Relaxed point defects in Y2Ti2O7 (Fd-3m)

Each is one defect in a periodic cell, named by the atoms that it adds and removes. Nearby atoms may have rearranged, and its site needn't be the most stable one. Unless it was free, the lattice is the bulk crystal's, which may come from another functional.

One interstitial Cl atom (ClO56Ti16Y16, charge -1), loosely relaxed in r2SCAN:
89
Lattice="0 10.0945 0 -10.0945 0 0 0 0 10.0945" pbc="T T T"
Y -7.61 7.506 0.024
Ti -7.725 2.349 0.121
Y -0.047 5.02 0.138
Ti -9.963 10.077 0.074
O -6.277 3.733 0.799
O -1.339 8.923 0.805
O -6.569 1.24 1.203
O -3.879 1.169 1.163
O -3.699 4.173 1.159
O -8.884 8.952 1.231
O -8.913 1.179 1.348
O -8.737 3.562 1.325
O -8.863 6.289 1.335
O -5.91 6.268 1.262
O -1.762 6.374 1.288
O -3.893 8.316 1.26
Cl -1.268 1.553 1.369
O -6.392 8.799 1.671
O -0.997 4.051 2.046
Ti -7.675 0.038 2.413
Y -5.041 2.444 2.496
Ti -2.493 5.005 2.477
Y -7.497 5.067 2.504
Y -2.834 9.831 2.507
Ti -5.143 7.497 2.565
Y -0.035 7.57 2.579
Ti -9.735 2.594 2.697
O -3.905 6.218 3.268
O -6.175 0.628 3.604
O -8.603 1.395 3.681
O -3.326 3.738 3.738
O -6.28 3.736 3.788
O -6.411 6.757 3.798
O -4.279 8.715 3.829
O -8.454 8.924 3.763
O -1.323 8.913 3.792
O -9.129 3.935 3.88
O -1.395 5.957 3.902
O -1.001 1.935 3.98
O -3.697 1.184 4.178
O -8.973 6.431 4.323
Ti -5.111 0.007 5
Y -10.078 0.097 5.014
Ti -2.492 2.495 5.021
Y -4.907 4.948 4.964
Ti -0.139 5.126 5.081
Ti -7.65 7.582 5.075
Y -2.527 7.668 5.143
Y -7.655 2.744 5.218
O -6.351 8.866 5.832
O -1.367 3.878 5.917
O -5.973 1.316 6.194
O -3.884 3.26 6.225
O -1.781 1.283 6.344
O -3.82 6.31 6.299
O -8.886 8.462 6.331
O -3.835 9.278 6.303
O -8.907 1.344 6.354
O -8.956 4.296 6.404
O -6.918 6.387 6.366
O -0.832 6.361 6.378
O -6.384 3.872 6.769
O -1.313 8.847 6.782
Y -7.607 0.063 7.52
Ti -5.196 2.544 7.474
Y -5.189 7.548 7.493
Y -0.117 2.522 7.618
Y -2.513 5.182 7.647
Ti -0.013 7.641 7.598
Ti -2.568 10.088 7.601
Ti -7.705 5.039 7.675
O -3.946 1.238 8.273
O -8.894 6.353 8.446
O -4.363 3.838 8.708
O -6.425 1.724 8.78
O -6.348 5.844 8.844
O -1.303 6.816 8.85
O -6.419 8.798 8.781
O -3.403 8.838 8.841
O -9.323 8.889 8.846
O -1.364 0.802 8.855
O -8.448 3.787 8.912
O -1.373 3.809 8.919
O -8.917 1.269 9.071
O -3.81 6.304 9.303
Y -2.934 2.515 9.763
Ti -5.117 5.012 10.091
Ti -2.564 7.599 10.084
Y -5.155 10.014 10.071

One interstitial Cl atom (ClO56Ti16Y16, charge +1), loosely relaxed in r2SCAN:
89
Lattice="0 10.0945 0 -10.0945 0 0 0 0 10.0945" pbc="T T T"
Y -0.029 5.025 0.007
Y -7.632 7.649 0.005
O -6.469 3.892 0.456
O -1.323 8.822 0.756
O -3.834 1.118 1.243
O -0.854 1.284 1.228
O -1.798 6.312 1.245
O -3.828 8.311 1.208
O -6.772 1.304 1.297
O -8.778 3.237 1.306
O -8.851 6.308 1.267
O -5.907 6.328 1.254
O -8.899 9.31 1.27
Cl -4.49 4.918 1.518
O -3.365 3.614 1.561
O -6.363 8.84 1.677
O -0.989 3.982 1.882
Ti -0.039 2.477 2.508
Y -7.569 5.048 2.508
Y -10.053 7.598 2.546
Ti -7.611 10.038 2.513
Y -2.526 10.04 2.465
Y -5.086 2.314 2.607
Ti -2.315 5.111 2.61
Ti -5.012 7.645 2.554
O -8.895 1.214 3.344
O -3.671 6.549 3.495
O -4.374 9.045 3.662
O -6.381 0.792 3.793
O -1.321 1.726 3.773
O -9.268 3.742 3.808
O -6.291 3.762 3.81
O -1.143 5.907 3.821
O -6.276 6.78 3.753
O -8.384 8.802 3.768
O -1.28 8.826 3.779
O -3.209 4.021 3.987
O -8.78 6.273 4.225
O -3.857 1.388 4.265
Y -7.68 2.42 4.864
Y -4.964 5.211 4.893
Y -0.1 0.063 5.032
Ti -5.082 0.053 5.058
Ti -2.568 2.611 5.078
Ti -9.997 4.976 5.059
Ti -7.571 7.531 5.066
Y -2.393 7.508 5.132
O -1.184 3.77 5.907
O -6.323 8.88 5.855
O -8.648 4.183 6.246
O -6.765 6.216 6.217
O -3.784 9.303 6.23
O -8.88 1.252 6.273
O -1.763 1.263 6.296
O -5.93 1.446 6.269
O -3.761 6.317 6.332
O -0.754 6.278 6.314
O -8.825 8.308 6.32
O -3.847 3.326 6.359
O -1.256 8.827 6.754
Y -5.06 7.648 7.506
Ti -2.531 10.069 7.499
Y -7.604 0.028 7.556
Y -10.073 2.532 7.592
Ti -5.041 2.462 7.647
Y -2.555 5.002 7.615
Ti -7.687 5.099 7.605
Ti -0.021 7.542 7.557
O -6.088 4.078 7.716
O -3.814 1.193 8.377
O -8.929 6.281 8.42
O -6.494 6.256 8.749
O -1.275 0.744 8.782
O -6.331 1.607 8.843
O -8.539 3.785 8.809
O -1.33 6.732 8.812
O -9.308 8.816 8.837
O -3.361 8.795 8.767
O -6.361 8.87 8.789
O -1.274 3.732 8.872
O -4.023 3.674 8.966
O -3.908 6.265 9.143
O -8.876 1.241 9.24
Ti -5.354 4.968 9.446
Y -2.525 2.3 9.969
Ti -2.615 7.534 10.013
Ti -7.637 2.486 10.076
Ti -0.048 10.048 10.052
Y -5.147 10.065 10.09

One interstitial Cl atom (ClO56Ti16Y16, charge +3), loosely relaxed in r2SCAN:
89
Lattice="0 10.0945 0 -10.0945 0 0 0 0 10.0945" pbc="T T T"
Ti -2.373 7.42 0.038
Ti -10.093 10.085 0.002
Y -2.527 2.488 0.07
Y -4.64 9.506 0.081
O -6.604 4.039 0.566
O -1.13 8.733 0.836
O -6.709 1.593 1.188
O -1.627 6.151 1.247
O -8.805 6.394 1.216
O -5.818 6.389 1.234
O -8.673 9.422 1.158
O -3.795 1.102 1.342
O -0.825 1.195 1.311
O -9.08 3.559 1.256
O -3.935 4.184 1.327
O -3.568 8.177 1.407
O -6.17 8.919 1.716
O -1.463 3.592 1.854
Y -7.482 5.129 2.422
Ti -2.568 4.945 2.53
Ti -0.046 2.478 2.59
Y -0.063 7.411 2.582
Ti -4.995 7.531 2.61
Ti -7.557 9.992 2.576
Y -2.398 10.037 2.567
Y -4.85 2.44 2.805
O -8.69 1.349 3.125
O -3.819 6.243 3.394
O -6.3 3.793 3.73
O -8.395 8.848 3.747
O -6.245 0.813 3.753
O -9.36 3.738 3.811
O -1.298 5.821 3.785
O -6.333 6.766 3.758
O -4.227 8.806 3.844
O -1.228 8.761 3.839
O -1.185 1.611 3.871
O -3.312 3.74 3.858
O -8.847 6.312 4.209
O -3.711 1.226 4.335
Y -7.644 2.579 4.983
Y -5.062 5.067 5.018
Ti -7.607 7.544 4.996
Ti -2.407 2.493 5.079
Ti -0.007 5.033 5.057
Y -2.522 7.509 5.068
Ti -5.046 10.074 5.073
Y -0.069 10.024 5.166
O -6.343 8.832 5.829
O -1.229 3.761 5.904
O -8.771 4.313 6.242
O -6.759 6.336 6.245
O -8.855 1.279 6.286
O -3.732 3.361 6.293
O -3.805 6.278 6.326
O -0.8 6.328 6.292
O -8.835 8.39 6.265
O -5.866 1.265 6.352
O -1.732 1.256 6.377
O -3.822 9.275 6.372
O -6.283 3.824 6.739
O -1.266 8.851 6.766
Ti -4.953 2.618 7.399
Ti -7.541 5.138 7.503
Ti -10.09 7.597 7.516
Y -5.125 7.564 7.462
Y -7.568 10.053 7.47
Y -0.086 2.488 7.591
Y -2.566 5.045 7.639
Ti -2.574 10.086 7.616
O -8.772 6.404 8.336
O -3.909 1.205 8.431
O -8.583 3.907 8.729
O -6.267 5.929 8.737
O -6.511 1.984 8.797
O -4.271 3.789 8.809
O -1.212 6.721 8.8
O -3.122 8.72 8.849
O -9.277 8.897 8.776
O -6.24 8.91 8.809
O -1.316 0.816 8.883
O -1.308 3.776 8.901
O -8.904 1.374 9.309
O -3.742 6.287 9.339
Y -10.086 5.208 9.959
Cl -5.632 1.716 10.084
Ti -8.018 2.862 10.087
Ti -5.084 5.088 10.072
Y -7.587 7.689 10.063

One interstitial Cl atom (ClO56Ti16Y16, atomic moments summing to 0.9 μB), loosely relaxed in r2SCAN:
89
Lattice="0 10.0945 0 -10.0945 0 0 0 0 10.0945" pbc="T T T"
Ti -2.584 7.573 0
Y -10.093 5.011 0.084
Ti -9.969 10.048 0.083
Ti -7.754 2.349 0.151
O -6.264 3.734 0.822
O -1.32 9.022 0.851
O -3.878 1.195 1.149
O -3.67 4.202 1.148
O -6.604 1.22 1.188
O -8.84 8.92 1.202
Cl -1.267 1.852 1.25
O -8.746 3.525 1.349
O -8.846 6.258 1.32
O -5.867 6.274 1.275
O -1.751 6.374 1.29
O -3.854 8.355 1.265
O -8.982 1.12 1.431
O -6.373 8.794 1.671
O -0.991 4.046 2.152
Ti -7.706 0.022 2.444
Y -5.07 2.42 2.508
Y -7.486 5.061 2.526
Ti -2.663 5.095 2.514
Ti -5.181 7.593 2.538
Y -2.75 9.93 2.507
Y -0.013 7.558 2.569
Ti -9.725 2.511 2.774
O -3.866 6.266 3.335
O -6.167 0.595 3.583
O -8.569 1.359 3.736
O -3.347 3.753 3.738
O -8.466 8.895 3.75
O -6.28 3.727 3.805
O -1.336 5.884 3.837
O -6.379 6.786 3.789
O -4.249 8.754 3.791
O -1.311 8.879 3.791
O -1.032 1.797 3.915
O -9.117 3.886 3.9
O -3.721 1.209 4.179
O -8.933 6.392 4.304
Ti -5.101 0.014 4.988
Ti -2.51 2.503 5.046
Y -4.933 4.926 5.028
Y -10.088 0.047 5.057
Ti -0.105 5.115 5.08
Ti -7.627 7.565 5.082
Y -2.569 7.646 5.085
Y -7.653 2.741 5.253
O -6.348 8.864 5.823
O -1.344 3.85 5.873
O -5.99 1.313 6.186
O -3.878 3.237 6.22
O -1.79 1.283 6.334
O -3.822 6.31 6.308
O -8.875 8.44 6.327
O -3.832 9.252 6.279
O -8.924 1.335 6.378
O -8.949 4.296 6.419
O -6.895 6.379 6.36
O -0.836 6.358 6.351
O -6.376 3.878 6.764
O -1.308 8.846 6.762
Y -7.621 0.06 7.543
Ti -5.238 2.515 7.485
Y -5.175 7.598 7.459
Y -0.145 2.501 7.625
Y -2.488 5.227 7.644
Ti -0.021 7.648 7.581
Ti -2.564 10.07 7.601
Ti -7.704 5.039 7.676
O -3.974 1.211 8.236
O -8.894 6.349 8.439
O -4.402 3.859 8.682
O -1.38 0.799 8.844
O -6.442 1.745 8.774
O -1.29 6.844 8.848
O -6.411 8.802 8.783
O -3.395 8.83 8.83
O -9.329 8.901 8.83
O -8.44 3.806 8.93
O -1.387 3.825 8.905
O -6.346 5.853 8.85
O -8.927 1.291 9.116
O -3.785 6.31 9.328
Y -3.002 2.529 9.687
Ti -5.148 5.013 10.08
Y -7.597 7.485 10.09
Y -5.132 9.994 10.073

One interstitial Cl atom (ClO56Ti16Y16, charge +2, atomic moments summing to 0.9 μB), loosely relaxed in r2SCAN:
89
Lattice="0 10.0945 0 -10.0945 0 0 0 0 10.0945" pbc="T T T"
Y -5.131 0.062 0.014
Y -2.476 2.427 -0.001
O -6.484 3.967 0.4
O -1.263 8.73 0.744
O -1.882 6.19 1.174
O -8.889 6.288 1.248
O -3.781 8.295 1.247
O -3.77 1.163 1.308
O -0.807 1.19 1.261
O -6.749 1.373 1.324
O -8.833 3.276 1.28
O -6.085 6.426 1.339
O -8.832 9.295 1.261
O -3.699 3.793 1.432
Cl -4.754 5.161 1.529
O -1.243 3.776 1.741
O -6.278 8.911 1.718
Y -2.441 9.925 2.346
Ti -0.075 2.471 2.5
Y -7.658 4.938 2.459
Ti -7.604 10.081 2.541
Ti -2.344 5.124 2.648
Y -9.913 7.597 2.637
Ti -5.002 7.779 2.611
Y -4.966 2.322 2.746
O -8.882 1.218 3.343
O -3.628 6.463 3.466
O -1.095 5.858 3.736
O -6.344 0.759 3.822
O -1.31 1.709 3.791
O -9.319 3.742 3.767
O -6.319 3.755 3.808
O -6.176 6.864 3.835
O -8.323 8.802 3.767
O -1.232 8.807 3.773
O -4.227 8.994 3.762
O -3.274 3.881 3.858
O -8.735 6.257 4.207
O -3.846 1.343 4.393
Y -7.689 2.416 4.873
Y -4.977 5.174 4.908
Ti -5.081 0.069 5.142
Y -0.129 0.069 5.063
Ti -2.528 2.569 5.093
Ti -9.984 4.999 5.065
Ti -7.508 7.518 5.075
Y -2.497 7.621 5.105
O -1.197 3.791 5.878
O -6.316 8.866 5.914
O -8.662 4.173 6.225
O -6.788 6.183 6.213
O -0.771 6.312 6.244
O -8.87 1.239 6.282
O -1.744 1.277 6.338
O -5.929 1.426 6.287
O -3.853 3.356 6.306
O -3.78 6.341 6.309
O -8.83 8.316 6.3
O -3.791 9.314 6.3
O -1.269 8.848 6.762
Y -2.508 5.011 7.527
Ti -0.011 7.568 7.498
Y -7.602 0.005 7.566
Y -10.076 2.495 7.607
Ti -4.995 2.456 7.623
Ti -7.712 5.088 7.604
Y -5.044 7.67 7.552
Ti -2.523 10.076 7.594
O -6.076 4.063 7.664
O -3.806 1.209 8.414
O -8.948 6.274 8.396
O -6.487 6.239 8.731
O -1.27 0.77 8.838
O -6.315 1.646 8.849
O -1.263 3.745 8.828
O -8.525 3.774 8.796
O -1.339 6.73 8.766
O -9.292 8.81 8.811
O -3.345 8.799 8.808
O -6.338 8.898 8.847
O -3.976 3.667 8.88
O -3.918 6.248 9.113
O -8.854 1.229 9.256
Ti -5.331 4.9 9.309
Ti -2.611 7.453 9.996
Ti -7.64 2.458 10.067
Y -0.07 5.055 10.067
Y -7.633 7.634 10.088
Ti -0.036 9.992 10.064
